Relaxed structures from a DFT study of Cu at the Σ9 (114)[1-10] symmetric tilt grain boundary in bcc Mo

They can include metastable forms and reference structures, such as a clean host or a free molecule. Learned potentials proposed many of the starting structures, and made any amorphous part.

A periodic cell (1 Cu and 143 Mo atoms), relaxed in r2SCAN with the first 20 atoms held:
144
Lattice="8.9117 0 0 0 9.4523 0 0 0 27.2938" pbc="T T T"
Mo 1.114 3.699 0.082
Mo 5.57 3.699 0.082
Mo 3.342 8.425 0.082
Mo 7.798 8.425 0.082
Mo 1.114 1.07 0.304
Mo 5.57 1.07 0.304
Mo 3.342 5.796 0.304
Mo 7.798 5.796 0.304
Mo 3.342 3.192 1.466
Mo 7.798 3.192 1.466
Mo 1.114 7.918 1.466
Mo 5.57 7.918 1.466
Mo 3.342 0.528 25.355
Mo 7.798 0.528 25.355
Mo 1.114 5.255 25.355
Mo 5.57 5.255 25.355
Mo 3.342 3.078 26.033
Mo 7.798 3.078 26.033
Mo 1.114 7.804 26.033
Mo 5.57 7.804 26.033
Mo 3.343 0.625 2.097
Mo 7.798 0.625 2.098
Mo 1.114 5.349 2.099
Mo 5.571 5.351 2.096
Mo 1.116 2.663 2.871
Mo 5.572 2.663 2.872
Mo 3.342 7.388 2.871
Mo 7.8 7.388 2.872
Mo 1.115 0.062 3.569
Mo 5.571 0.061 3.568
Mo 3.343 4.787 3.569
Mo 7.8 4.786 3.569
Mo 3.342 2.13 4.366
Mo 7.8 2.13 4.365
Mo 1.115 6.858 4.362
Mo 5.571 6.857 4.361
Mo 1.116 4.254 5.07
Mo 5.572 4.255 5.064
Mo 3.343 8.98 5.066
Mo 7.8 8.98 5.066
Mo 1.115 1.624 5.835
Mo 5.571 1.622 5.832
Mo 3.343 6.349 5.832
Mo 7.8 6.349 5.833
Mo 7.798 3.733 6.55
Mo 1.116 8.46 6.547
Mo 5.571 8.463 6.546
Mo 3.344 3.733 6.551
Mo 3.339 1.09 7.35
Mo 7.803 1.09 7.349
Mo 1.114 5.814 7.341
Mo 5.571 5.819 7.339
Mo 5.571 3.205 8.04
Mo 1.115 3.2 8.068
Mo 3.341 7.933 8.053
Mo 7.8 7.934 8.053
Mo 1.114 0.577 8.819
Mo 5.569 0.58 8.81
Mo 3.341 5.299 8.808
Mo 7.799 5.299 8.808
Mo 3.337 2.691 9.536
Mo 7.804 2.691 9.536
Mo 1.115 7.42 9.514
Mo 5.571 7.424 9.512
Mo 3.337 0.032 10.332
Mo 7.804 0.032 10.331
Mo 1.115 4.755 10.317
Mo 5.57 4.767 10.305
Mo 5.571 2.173 10.993
Mo 3.341 6.892 11.015
Mo 7.801 6.892 11.015
Mo 1.115 2.139 11.093
Mo 5.571 8.922 11.728
Mo 3.341 4.191 11.755
Mo 7.8 4.192 11.753
Mo 1.114 8.936 11.785
Mo 3.347 1.649 12.428
Mo 7.796 1.651 12.428
Mo 1.116 6.392 12.394
Mo 5.572 6.387 12.386
Cu 1.115 1.076 13.74
Mo 5.571 1.058 13.735
Mo 3.334 5.768 13.735
Mo 7.809 5.768 13.735
Mo 1.113 3.729 13.807
Mo 5.569 3.693 13.926
Mo 3.232 8.478 13.926
Mo 7.905 8.477 13.925
Mo 3.337 1.541 15.069
Mo 7.804 1.54 15.068
Mo 1.114 6.284 15.117
Mo 5.57 6.303 15.091
Mo 3.345 4.113 15.707
Mo 7.794 4.113 15.706
Mo 1.115 8.86 15.677
Mo 5.57 8.853 15.726
Mo 1.114 2.066 16.408
Mo 5.571 2.083 16.507
Mo 3.338 6.814 16.482
Mo 7.803 6.814 16.483
Mo 1.114 4.672 17.184
Mo 5.57 4.679 17.178
Mo 3.34 9.404 17.18
Mo 7.8 9.404 17.18
Mo 3.34 2.605 17.966
Mo 7.802 2.605 17.966
Mo 1.115 7.323 17.994
Mo 5.571 7.333 17.986
Mo 1.114 0.484 18.671
Mo 5.57 0.485 18.679
Mo 3.34 5.203 18.681
Mo 7.8 5.203 18.681
Mo 1.115 3.102 19.427
Mo 5.571 3.107 19.45
Mo 3.341 7.837 19.442
Mo 7.799 7.837 19.442
Mo 3.339 0.998 20.157
Mo 7.803 0.998 20.157
Mo 1.114 5.719 20.164
Mo 5.571 5.724 20.159
Mo 3.345 3.638 20.953
Mo 7.797 3.638 20.954
Mo 1.115 8.364 20.957
Mo 5.571 8.369 20.956
Mo 1.115 1.525 21.661
Mo 5.571 1.522 21.664
Mo 3.343 6.25 21.665
Mo 7.798 6.25 21.664
Mo 1.115 4.147 22.414
Mo 5.571 4.147 22.42
Mo 3.341 8.874 22.419
Mo 7.801 8.874 22.419
Mo 3.341 2.024 23.14
Mo 7.798 2.024 23.14
Mo 1.115 6.752 23.14
Mo 5.571 6.752 23.14
Mo 3.342 4.683 23.929
Mo 7.8 4.684 23.929
Mo 1.114 9.41 23.93
Mo 5.571 9.41 23.931
Mo 1.115 2.56 24.64
Mo 5.571 2.559 24.64
Mo 3.342 7.285 24.642
Mo 7.8 7.285 24.642

A periodic cell (1 Cu and 143 Mo atoms), relaxed in r2SCAN with the first 20 atoms held:
144
Lattice="8.9117 0 0 0 9.4523 0 0 0 27.2938" pbc="T T T"
Mo 1.114 3.699 0.082
Mo 5.57 3.699 0.082
Mo 3.342 8.425 0.082
Mo 7.798 8.425 0.082
Mo 1.114 1.07 0.304
Mo 5.57 1.07 0.304
Mo 3.342 5.796 0.304
Mo 7.798 5.796 0.304
Mo 3.342 3.192 1.466
Mo 7.798 3.192 1.466
Mo 1.114 7.918 1.466
Mo 5.57 7.918 1.466
Mo 3.342 0.528 25.355
Mo 7.798 0.528 25.355
Mo 1.114 5.255 25.355
Mo 5.57 5.255 25.355
Mo 3.342 3.078 26.033
Mo 7.798 3.078 26.033
Mo 1.114 7.804 26.033
Mo 5.57 7.804 26.033
Mo 3.341 0.62 2.097
Mo 7.797 0.621 2.095
Mo 1.114 5.345 2.098
Mo 5.569 5.345 2.098
Mo 1.115 2.655 2.868
Mo 5.569 2.655 2.868
Mo 3.342 7.379 2.864
Mo 7.798 7.381 2.865
Mo 1.115 0.051 3.565
Mo 5.569 0.051 3.565
Mo 3.341 4.776 3.574
Mo 7.797 4.777 3.567
Mo 3.34 2.12 4.357
Mo 7.796 2.117 4.358
Mo 1.113 6.842 4.357
Mo 5.567 6.842 4.357
Mo 1.112 4.237 5.062
Mo 5.569 4.237 5.063
Mo 3.34 8.964 5.062
Mo 7.796 8.966 5.057
Mo 1.111 1.607 5.826
Mo 5.567 1.608 5.826
Mo 3.34 6.324 5.827
Mo 7.796 6.333 5.825
Mo 7.795 3.717 6.54
Mo 1.112 8.441 6.539
Mo 5.566 8.441 6.538
Mo 3.338 3.704 6.561
Mo 3.338 1.073 7.324
Mo 7.794 1.07 7.334
Mo 1.114 5.791 7.337
Mo 5.561 5.791 7.337
Mo 3.337 7.897 8.04
Mo 7.793 7.907 8.037
Mo 1.115 3.179 8.051
Mo 5.56 3.179 8.05
Mo 1.107 0.549 8.791
Mo 5.566 0.549 8.791
Mo 3.337 5.257 8.823
Mo 7.793 5.275 8.791
Mo 7.793 2.679 9.492
Mo 1.101 7.389 9.508
Mo 5.573 7.388 9.508
Mo 3.336 2.63 9.586
Mo 3.337 9.41 10.219
Mo 7.793 0.018 10.305
Mo 1.123 4.731 10.319
Mo 5.551 4.729 10.318
Mo 1.091 2.137 11.024
Mo 5.584 2.138 11.024
Mo 3.337 6.852 11.005
Mo 7.792 6.888 11
Mo 7.793 4.186 11.711
Mo 1.142 8.916 11.736
Mo 5.531 8.916 11.735
Mo 3.335 4.069 11.831
Cu 3.338 1.368 12.294
Mo 7.793 1.638 12.383
Mo 1.107 6.347 12.374
Mo 5.567 6.344 12.374
Mo 1.14 1.145 13.688
Mo 5.536 1.143 13.688
Mo 3.336 5.778 13.717
Mo 7.793 5.809 13.713
Mo 3.333 8.442 13.87
Mo 7.791 8.478 13.896
Mo 1.043 3.752 14.017
Mo 5.625 3.751 14.021
Mo 3.337 1.66 14.988
Mo 7.791 1.615 15.108
Mo 1.114 6.343 15.104
Mo 5.557 6.344 15.104
Mo 3.336 4.177 15.725
Mo 7.791 4.182 15.741
Mo 1.114 8.924 15.666
Mo 5.557 8.924 15.667
Mo 1.117 2.131 16.485
Mo 5.555 2.131 16.486
Mo 3.336 6.864 16.49
Mo 7.792 6.872 16.485
Mo 3.337 0.002 17.155
Mo 7.792 0.002 17.177
Mo 1.107 4.734 17.204
Mo 5.564 4.734 17.204
Mo 3.337 2.645 17.957
Mo 7.793 2.65 17.988
Mo 1.112 7.386 17.983
Mo 5.562 7.386 17.983
Mo 1.114 0.522 18.67
Mo 5.561 0.523 18.67
Mo 3.337 5.25 18.687
Mo 7.793 5.252 18.69
Mo 3.338 7.874 19.446
Mo 7.793 7.877 19.444
Mo 1.112 3.145 19.451
Mo 5.564 3.146 19.452
Mo 3.338 1.028 20.156
Mo 7.795 1.029 20.16
Mo 1.11 5.761 20.169
Mo 5.566 5.761 20.169
Mo 3.339 3.666 20.953
Mo 7.795 3.669 20.96
Mo 1.111 8.396 20.96
Mo 5.567 8.396 20.96
Mo 1.112 1.548 21.663
Mo 5.567 1.548 21.663
Mo 3.34 6.275 21.667
Mo 7.795 6.277 21.668
Mo 1.113 4.169 22.422
Mo 5.568 4.169 22.422
Mo 3.341 8.896 22.419
Mo 7.796 8.895 22.42
Mo 3.341 2.041 23.14
Mo 7.796 2.041 23.142
Mo 1.113 6.77 23.143
Mo 5.568 6.769 23.143
Mo 3.341 4.695 23.93
Mo 7.798 4.696 23.932
Mo 1.114 9.423 23.932
Mo 5.569 9.423 23.933
Mo 1.115 2.568 24.641
Mo 5.57 2.568 24.641
Mo 3.342 7.293 24.642
Mo 7.798 7.295 24.641

A periodic cell (1 Cu and 143 Mo atoms), relaxed in r2SCAN with the first 20 atoms held:
144
Lattice="8.9117 0 0 0 9.4523 0 0 0 27.2938" pbc="T T T"
Mo 1.114 3.699 0.082
Mo 5.57 3.699 0.082
Mo 3.342 8.425 0.082
Mo 7.798 8.425 0.082
Mo 1.114 1.07 0.304
Mo 5.57 1.07 0.304
Mo 3.342 5.796 0.304
Mo 7.798 5.796 0.304
Mo 3.342 3.192 1.466
Mo 7.798 3.192 1.466
Mo 1.114 7.918 1.466
Mo 5.57 7.918 1.466
Mo 3.342 0.528 25.355
Mo 7.798 0.528 25.355
Mo 1.114 5.255 25.355
Mo 5.57 5.255 25.355
Mo 3.342 3.078 26.033
Mo 7.798 3.078 26.033
Mo 1.114 7.804 26.033
Mo 5.57 7.804 26.033
Mo 3.344 0.626 2.094
Mo 7.799 0.628 2.09
Mo 1.116 5.355 2.088
Mo 5.57 5.354 2.089
Mo 1.117 2.665 2.864
Mo 5.573 2.666 2.864
Mo 3.345 7.392 2.868
Mo 7.8 7.392 2.87
Mo 1.117 0.067 3.559
Mo 5.572 0.068 3.559
Mo 3.345 4.792 3.561
Mo 7.801 4.792 3.56
Mo 3.345 2.138 4.355
Mo 7.801 2.138 4.355
Mo 1.118 6.864 4.352
Mo 5.571 6.864 4.351
Mo 1.118 4.264 5.052
Mo 5.573 4.265 5.052
Mo 3.345 8.989 5.059
Mo 7.801 8.989 5.054
Mo 1.119 1.636 5.82
Mo 5.573 1.635 5.82
Mo 3.346 6.359 5.827
Mo 7.802 6.354 5.836
Mo 3.345 3.747 6.54
Mo 7.802 3.743 6.531
Mo 1.117 8.473 6.532
Mo 5.575 8.473 6.531
Mo 3.345 1.103 7.329
Mo 7.801 1.096 7.316
Mo 1.112 5.831 7.32
Mo 5.579 5.832 7.32
Mo 1.117 3.222 8.028
Mo 5.573 3.222 8.029
Mo 3.345 7.94 8.038
Mo 7.802 7.944 8.037
Mo 1.118 0.594 8.789
Mo 5.572 0.594 8.788
Mo 3.346 5.32 8.791
Mo 7.801 5.305 8.822
Mo 3.346 2.705 9.51
Mo 7.802 2.694 9.474
Mo 1.116 7.439 9.497
Mo 5.575 7.439 9.498
Mo 3.345 0.069 10.302
Mo 7.802 0.069 10.295
Mo 1.119 4.791 10.278
Mo 5.573 4.79 10.278
Mo 1.091 2.216 11.003
Mo 5.602 2.215 11.002
Mo 3.347 6.917 11.016
Mo 7.802 6.902 11.018
Cu 7.804 4.171 11.643
Mo 3.346 4.209 11.686
Mo 1.108 8.928 11.702
Mo 5.585 8.928 11.702
Mo 7.803 1.649 12.387
Mo 3.348 1.658 12.392
Mo 1.117 6.369 12.367
Mo 5.577 6.368 12.367
Mo 1.1 1.024 13.715
Mo 5.593 1.024 13.714
Mo 3.346 5.749 13.721
Mo 7.803 5.707 13.703
Mo 1.152 3.645 14.009
Mo 5.532 3.647 14.014
Mo 7.796 8.316 13.975
Mo 3.343 8.372 13.958
Mo 3.343 1.524 15.11
Mo 7.799 1.526 15.111
Mo 1.094 6.246 15.094
Mo 5.593 6.245 15.094
Mo 3.342 4.102 15.734
Mo 7.798 4.097 15.737
Mo 1.113 8.819 15.731
Mo 5.572 8.819 15.73
Mo 1.113 2.058 16.507
Mo 5.571 2.057 16.506
Mo 3.343 6.781 16.499
Mo 7.798 6.782 16.508
Mo 1.113 4.661 17.209
Mo 5.572 4.662 17.209
Mo 3.343 9.385 17.201
Mo 7.798 9.379 17.203
Mo 3.343 2.59 17.994
Mo 7.799 2.589 17.993
Mo 1.116 7.312 17.991
Mo 5.57 7.312 17.991
Mo 1.114 0.464 18.695
Mo 5.571 0.464 18.695
Mo 3.342 5.192 18.695
Mo 7.798 5.191 18.696
Mo 1.116 3.093 19.462
Mo 5.57 3.093 19.461
Mo 3.343 7.819 19.46
Mo 7.799 7.82 19.463
Mo 3.343 0.982 20.174
Mo 7.799 0.982 20.176
Mo 1.115 5.709 20.178
Mo 5.57 5.709 20.178
Mo 3.343 3.627 20.97
Mo 7.799 3.627 20.969
Mo 1.116 8.354 20.967
Mo 5.571 8.353 20.967
Mo 1.114 1.514 21.675
Mo 5.571 1.514 21.676
Mo 3.343 6.241 21.675
Mo 7.799 6.241 21.675
Mo 1.115 4.139 22.43
Mo 5.571 4.14 22.43
Mo 3.343 8.866 22.429
Mo 7.799 8.866 22.43
Mo 3.342 2.019 23.147
Mo 7.799 2.019 23.148
Mo 1.114 6.746 23.148
Mo 5.57 6.746 23.148
Mo 3.343 4.679 23.936
Mo 7.798 4.679 23.936
Mo 1.115 9.405 23.935
Mo 5.571 9.405 23.935
Mo 1.115 2.556 24.646
Mo 5.571 2.556 24.647
Mo 3.343 7.282 24.646
Mo 7.799 7.281 24.648

A periodic cell (1 Cu and 144 Mo atoms), relaxed in r2SCAN with the first 20 atoms held:
145
Lattice="8.9117 0 0 0 9.4523 0 0 0 27.2938" pbc="T T T"
Mo 1.114 3.699 0.082
Mo 5.57 3.699 0.082
Mo 3.342 8.425 0.082
Mo 7.798 8.425 0.082
Mo 1.114 1.07 0.304
Mo 5.57 1.07 0.304
Mo 3.342 5.796 0.304
Mo 7.798 5.796 0.304
Mo 3.342 3.192 1.466
Mo 7.798 3.192 1.466
Mo 1.114 7.918 1.466
Mo 5.57 7.918 1.466
Mo 3.342 0.528 25.355
Mo 7.798 0.528 25.355
Mo 1.114 5.255 25.355
Mo 5.57 5.255 25.355
Mo 3.342 3.078 26.033
Mo 7.798 3.078 26.033
Mo 1.114 7.804 26.033
Mo 5.57 7.804 26.033
Mo 3.344 0.623 2.077
Mo 7.799 0.623 2.079
Mo 1.115 5.349 2.08
Mo 5.571 5.349 2.081
Mo 1.116 2.656 2.847
Mo 5.573 2.655 2.847
Mo 3.344 7.381 2.849
Mo 7.801 7.381 2.852
Mo 1.117 0.055 3.546
Mo 5.573 0.055 3.544
Mo 3.345 4.782 3.545
Mo 7.801 4.781 3.547
Mo 3.345 2.122 4.331
Mo 7.801 2.122 4.336
Mo 1.116 6.848 4.335
Mo 5.573 6.848 4.332
Mo 1.117 4.245 5.034
Mo 5.574 4.245 5.031
Mo 3.345 8.972 5.028
Mo 7.802 8.972 5.031
Mo 1.117 1.616 5.789
Mo 5.575 1.616 5.786
Mo 3.346 6.338 5.79
Mo 7.801 6.338 5.797
Mo 3.345 3.722 6.503
Mo 7.804 3.721 6.507
Mo 1.117 8.445 6.505
Mo 5.574 8.449 6.502
Mo 3.341 1.078 7.285
Mo 7.806 1.076 7.296
Mo 1.115 5.802 7.294
Mo 5.577 5.8 7.29
Mo 1.112 3.189 8.006
Mo 5.577 3.186 7.994
Mo 3.346 7.912 7.985
Mo 7.802 7.914 7.997
Mo 1.118 0.563 8.734
Mo 5.576 0.568 8.725
Mo 3.342 5.279 8.741
Mo 7.801 5.285 8.768
Mo 3.347 2.676 9.464
Mo 7.803 2.675 9.476
Mo 1.123 7.388 9.462
Mo 5.574 7.393 9.455
Mo 3.352 0.032 10.226
Mo 1.111 4.728 10.245
Mo 5.574 4.722 10.228
Mo 7.81 0.021 10.252
Mo 3.344 6.847 10.942
Mo 1.119 2.142 10.973
Mo 5.583 2.149 10.966
Mo 7.803 6.865 10.985
Mo 1.198 8.924 11.617
Mo 5.533 8.934 11.558
Mo 3.335 4.147 11.666
Mo 7.806 4.169 11.732
Mo 5.504 6.218 12.296
Mo 1.137 6.291 12.347
Mo 3.383 1.635 12.365
Mo 7.807 1.623 12.375
Mo 5.561 1.019 13.739
Mo 1.16 1.069 13.737
Mo 3.338 5.701 13.718
Mo 7.752 5.787 13.727
Cu 6.289 8.059 13.746
Mo 8.661 8.372 13.735
Mo 3.229 8.317 13.864
Mo 5.572 3.62 13.983
Mo 1.094 3.689 13.976
Mo 7.795 1.524 15.136
Mo 3.37 1.551 15.133
Mo 1.125 6.23 15.141
Mo 5.505 6.182 15.177
Mo 7.796 4.089 15.722
Mo 3.33 4.077 15.783
Mo 1.182 8.856 15.862
Mo 5.52 8.87 15.932
Mo 1.109 2.056 16.534
Mo 5.572 2.054 16.548
Mo 3.333 6.766 16.545
Mo 7.794 6.8 16.502
Mo 1.102 4.646 17.237
Mo 5.567 4.641 17.243
Mo 3.34 9.393 17.267
Mo 7.802 9.386 17.257
Mo 3.339 2.587 18.03
Mo 7.794 2.585 18.023
Mo 1.114 7.295 18.039
Mo 5.564 7.304 18.044
Mo 3.337 5.183 18.733
Mo 7.792 5.191 18.706
Mo 1.111 0.472 18.761
Mo 5.569 0.476 18.774
Mo 1.105 3.094 19.487
Mo 5.571 3.092 19.496
Mo 3.339 7.812 19.499
Mo 7.796 7.814 19.49
Mo 3.335 0.983 20.209
Mo 7.799 0.981 20.204
Mo 1.108 5.707 20.201
Mo 5.57 5.705 20.202
Mo 3.34 3.627 20.992
Mo 7.799 3.626 20.99
Mo 1.111 8.347 20.997
Mo 5.569 8.351 20.999
Mo 1.113 1.517 21.706
Mo 5.569 1.519 21.71
Mo 3.34 6.236 21.699
Mo 7.795 6.235 21.692
Mo 1.112 4.137 22.444
Mo 5.569 4.139 22.447
Mo 7.797 8.864 22.448
Mo 3.34 8.863 22.45
Mo 3.341 2.019 23.164
Mo 7.796 2.018 23.161
Mo 1.113 6.744 23.163
Mo 5.57 6.743 23.163
Mo 3.343 4.679 23.948
Mo 7.798 4.678 23.948
Mo 1.114 9.405 23.949
Mo 5.57 9.405 23.951
Mo 1.115 2.556 24.663
Mo 5.571 2.554 24.663
Mo 3.342 7.28 24.659
Mo 7.798 7.281 24.656

A periodic cell (1 Cu and 143 Mo atoms), relaxed in r2SCAN with the first 20 atoms held:
144
Lattice="8.9117 0 0 0 9.4523 0 0 0 27.2938" pbc="T T T"
Mo 1.114 3.699 0.082
Mo 5.57 3.699 0.082
Mo 3.342 8.425 0.082
Mo 7.798 8.425 0.082
Mo 1.114 1.07 0.304
Mo 5.57 1.07 0.304
Mo 3.342 5.796 0.304
Mo 7.798 5.796 0.304
Mo 3.342 3.192 1.466
Mo 7.798 3.192 1.466
Mo 1.114 7.918 1.466
Mo 5.57 7.918 1.466
Mo 3.342 0.528 25.355
Mo 7.798 0.528 25.355
Mo 1.114 5.255 25.355
Mo 5.57 5.255 25.355
Mo 3.342 3.078 26.033
Mo 7.798 3.078 26.033
Mo 1.114 7.804 26.033
Mo 5.57 7.804 26.033
Mo 3.342 0.626 2.09
Mo 7.799 0.626 2.091
Mo 1.114 5.351 2.09
Mo 5.571 5.353 2.09
Mo 1.115 2.663 2.865
Mo 5.572 2.662 2.864
Mo 3.343 7.389 2.863
Mo 7.8 7.389 2.863
Mo 1.116 0.063 3.56
Mo 5.572 0.061 3.561
Mo 3.344 4.789 3.559
Mo 7.799 4.789 3.559
Mo 3.343 2.131 4.353
Mo 7.8 2.131 4.353
Mo 1.115 6.859 4.354
Mo 5.571 6.858 4.353
Mo 1.116 4.256 5.052
Mo 5.572 4.255 5.053
Mo 3.344 8.983 5.054
Mo 7.8 8.984 5.054
Mo 1.116 1.624 5.821
Mo 5.572 1.626 5.82
Mo 3.345 6.353 5.816
Mo 7.799 6.353 5.816
Mo 3.343 3.736 6.53
Mo 7.8 3.737 6.53
Mo 1.115 8.462 6.533
Mo 5.571 8.463 6.534
Mo 3.343 1.09 7.328
Mo 7.799 1.09 7.328
Mo 1.115 5.82 7.326
Mo 5.571 5.82 7.326
Mo 1.115 3.203 8.027
Mo 5.571 3.205 8.031
Mo 3.341 7.934 8.032
Mo 7.801 7.933 8.032
Mo 1.115 0.576 8.797
Mo 5.571 0.576 8.789
Mo 3.342 5.306 8.78
Mo 7.799 5.306 8.78
Mo 3.345 2.699 9.5
Mo 7.797 2.7 9.5
Mo 1.115 7.427 9.505
Mo 5.571 7.425 9.509
Mo 3.34 0.036 10.302
Mo 7.803 0.036 10.303
Mo 1.116 4.766 10.28
Mo 5.572 4.765 10.295
Mo 1.116 2.165 11.013
Mo 5.573 2.157 10.998
Mo 3.339 6.892 10.993
Mo 7.805 6.892 10.994
Mo 3.357 4.198 11.69
Mo 7.787 4.199 11.691
Mo 5.572 8.918 11.721
Mo 1.116 8.927 11.766
Mo 3.354 1.649 12.394
Mo 7.792 1.649 12.395
Mo 1.117 6.348 12.379
Mo 5.572 6.361 12.391
Cu 1.114 3.798 13.645
Mo 1.117 1.047 13.749
Mo 5.573 1.002 13.734
Mo 3.337 5.731 13.737
Mo 7.809 5.731 13.737
Mo 5.569 3.629 13.917
Mo 3.302 8.373 13.871
Mo 7.836 8.372 13.881
Mo 3.349 1.548 15.117
Mo 7.793 1.547 15.117
Mo 1.116 6.247 15.128
Mo 5.571 6.278 15.093
Mo 1.114 8.83 15.703
Mo 5.57 8.83 15.744
Mo 3.344 4.112 15.768
Mo 7.797 4.112 15.767
Mo 1.115 2.082 16.497
Mo 5.57 2.059 16.504
Mo 3.338 6.789 16.511
Mo 7.803 6.789 16.511
Mo 1.114 4.668 17.229
Mo 5.571 4.662 17.184
Mo 3.34 9.389 17.193
Mo 7.8 9.389 17.193
Mo 3.347 2.602 18.002
Mo 7.795 2.602 18.002
Mo 1.115 7.326 17.997
Mo 5.57 7.323 17.989
Mo 1.114 0.476 18.689
Mo 5.57 0.471 18.7
Mo 3.341 5.202 18.711
Mo 7.799 5.202 18.711
Mo 1.115 3.097 19.469
Mo 5.571 3.1 19.459
Mo 3.34 7.828 19.463
Mo 7.802 7.828 19.462
Mo 3.343 0.987 20.171
Mo 7.798 0.987 20.171
Mo 1.115 5.717 20.176
Mo 5.571 5.715 20.168
Mo 3.343 3.633 20.973
Mo 7.799 3.634 20.973
Mo 1.115 8.358 20.969
Mo 5.571 8.36 20.967
Mo 1.115 1.517 21.674
Mo 5.57 1.519 21.675
Mo 3.345 6.247 21.679
Mo 7.796 6.246 21.679
Mo 1.115 4.143 22.431
Mo 5.57 4.142 22.43
Mo 3.343 8.87 22.429
Mo 7.799 8.87 22.429
Mo 3.342 2.021 23.147
Mo 7.798 2.021 23.147
Mo 1.114 6.749 23.147
Mo 5.57 6.748 23.146
Mo 3.343 4.682 23.939
Mo 7.798 4.682 23.938
Mo 1.115 9.409 23.938
Mo 5.571 9.407 23.935
Mo 1.115 2.558 24.646
Mo 5.571 2.557 24.648
Mo 3.343 7.284 24.649
Mo 7.799 7.284 24.648

A periodic cell (1 Cu and 144 Mo atoms), relaxed in r2SCAN with the first 20 atoms held:
145
Lattice="8.9117 0 0 0 9.4523 0 0 0 27.2938" pbc="T T T"
Mo 1.114 3.699 0.082
Mo 5.57 3.699 0.082
Mo 3.342 8.425 0.082
Mo 7.798 8.425 0.082
Mo 1.114 1.07 0.304
Mo 5.57 1.07 0.304
Mo 3.342 5.796 0.304
Mo 7.798 5.796 0.304
Mo 3.342 3.192 1.466
Mo 7.798 3.192 1.466
Mo 1.114 7.918 1.466
Mo 5.57 7.918 1.466
Mo 3.342 0.528 25.355
Mo 7.798 0.528 25.355
Mo 1.114 5.255 25.355
Mo 5.57 5.255 25.355
Mo 3.342 3.078 26.033
Mo 7.798 3.078 26.033
Mo 1.114 7.804 26.033
Mo 5.57 7.804 26.033
Mo 3.344 0.629 2.075
Mo 7.799 0.628 2.075
Mo 1.115 5.355 2.07
Mo 5.571 5.355 2.072
Mo 1.116 2.665 2.845
Mo 5.572 2.664 2.848
Mo 3.345 7.392 2.845
Mo 7.799 7.392 2.845
Mo 1.117 0.068 3.54
Mo 5.573 0.066 3.543
Mo 3.346 4.795 3.536
Mo 7.799 4.795 3.536
Mo 3.346 2.135 4.329
Mo 7.799 2.134 4.328
Mo 1.116 6.867 4.321
Mo 5.573 6.864 4.327
Mo 1.117 4.266 5.014
Mo 5.573 4.262 5.022
Mo 3.347 8.99 5.028
Mo 7.799 8.991 5.028
Mo 1.117 1.634 5.78
Mo 5.573 1.633 5.788
Mo 3.348 6.364 5.777
Mo 7.798 6.364 5.777
Mo 3.345 3.747 6.489
Mo 7.8 3.747 6.489
Mo 1.117 8.47 6.496
Mo 5.573 8.471 6.506
Mo 3.349 1.098 7.289
Mo 7.796 1.098 7.289
Mo 1.117 5.843 7.255
Mo 5.573 5.837 7.277
Mo 1.117 3.217 7.958
Mo 5.573 3.213 7.987
Mo 3.347 7.944 7.997
Mo 7.799 7.944 7.997
Mo 1.117 0.575 8.719
Mo 3.348 5.33 8.713
Mo 7.798 5.329 8.714
Mo 5.572 0.585 8.759
Mo 3.354 2.706 9.441
Mo 7.793 2.706 9.441
Mo 1.117 7.444 9.464
Mo 5.573 7.437 9.482
Mo 1.118 4.824 10.128
Mo 5.574 4.8 10.204
Mo 3.364 0.042 10.272
Mo 7.782 0.042 10.271
Mo 1.118 2.069 10.833
Mo 5.575 2.153 10.983
Mo 3.348 6.917 10.973
Mo 7.8 6.917 10.973
Mo 3.437 4.242 11.58
Mo 7.713 4.242 11.582
Mo 5.574 8.936 11.712
Mo 1.118 8.963 11.69
Mo 3.346 1.697 12.372
Mo 7.803 1.696 12.371
Mo 1.119 6.425 12.354
Mo 5.574 6.365 12.39
Cu 1.121 3.842 12.481
Mo 5.573 1.032 13.738
Mo 1.118 1.071 13.74
Mo 3.318 5.698 13.715
Mo 7.831 5.7 13.715
Mo 3.325 8.344 13.951
Mo 7.813 8.343 13.96
Mo 5.57 3.632 14.052
Mo 1.115 3.527 14.711
Mo 5.571 6.227 15.105
Mo 1.117 6.25 15.147
Mo 3.358 1.485 15.156
Mo 7.785 1.483 15.156
Mo 1.115 8.8 15.73
Mo 5.57 8.789 15.743
Mo 3.378 4.087 15.842
Mo 7.764 4.087 15.841
Mo 3.34 6.759 16.535
Mo 7.803 6.758 16.535
Mo 5.571 2.021 16.551
Mo 1.115 1.989 16.658
Mo 3.347 9.349 17.233
Mo 7.795 9.348 17.233
Mo 5.571 4.646 17.26
Mo 1.116 4.675 17.375
Mo 1.115 7.288 18.038
Mo 5.572 7.291 18.013
Mo 3.357 2.556 18.06
Mo 7.787 2.555 18.061
Mo 5.571 0.435 18.726
Mo 1.116 0.421 18.753
Mo 3.354 5.177 18.753
Mo 7.789 5.177 18.753
Mo 1.116 3.076 19.53
Mo 5.572 3.073 19.51
Mo 3.349 7.796 19.492
Mo 7.795 7.795 19.492
Mo 3.347 0.959 20.212
Mo 7.795 0.959 20.212
Mo 1.115 5.709 20.247
Mo 5.571 5.698 20.218
Mo 3.346 3.613 21.006
Mo 7.797 3.613 21.006
Mo 1.116 8.343 20.997
Mo 5.572 8.338 20.991
Mo 1.115 1.499 21.714
Mo 5.571 1.499 21.702
Mo 3.345 6.232 21.704
Mo 7.797 6.232 21.704
Mo 3.344 8.854 22.45
Mo 7.798 8.853 22.449
Mo 1.115 4.129 22.463
Mo 5.571 4.13 22.456
Mo 3.344 2.01 23.166
Mo 7.797 2.01 23.166
Mo 1.115 6.739 23.177
Mo 5.571 6.739 23.168
Mo 1.115 9.4 23.949
Mo 5.571 9.399 23.947
Mo 3.344 4.673 23.953
Mo 7.799 4.673 23.953
Mo 1.115 2.549 24.665
Mo 5.571 2.548 24.662
Mo 3.344 7.278 24.66
Mo 7.798 7.278 24.66
